Relaxed crystal structures

Tl2NiMnO6 (P21/c), relaxed in r2SCAN+U:
{"group": "P2_1/c", "cell": {"a": 5.297, "b": 5.416, "c": 9.32, "beta": 124.68}, "sites": [["Ni", "2a", 0, 0, 0], ["Mn", "2d", 0.5, 0, 0.5], ["Tl", "4e", 0.2329, 0.0497, 0.7485], ["O", "4e", 0.1544, 0.1935, 0.4459], ["O", "4e", 0.2508, 0.7103, 0.4386], ["O", "4e", 0.3676, 0.0482, 0.2606]]}
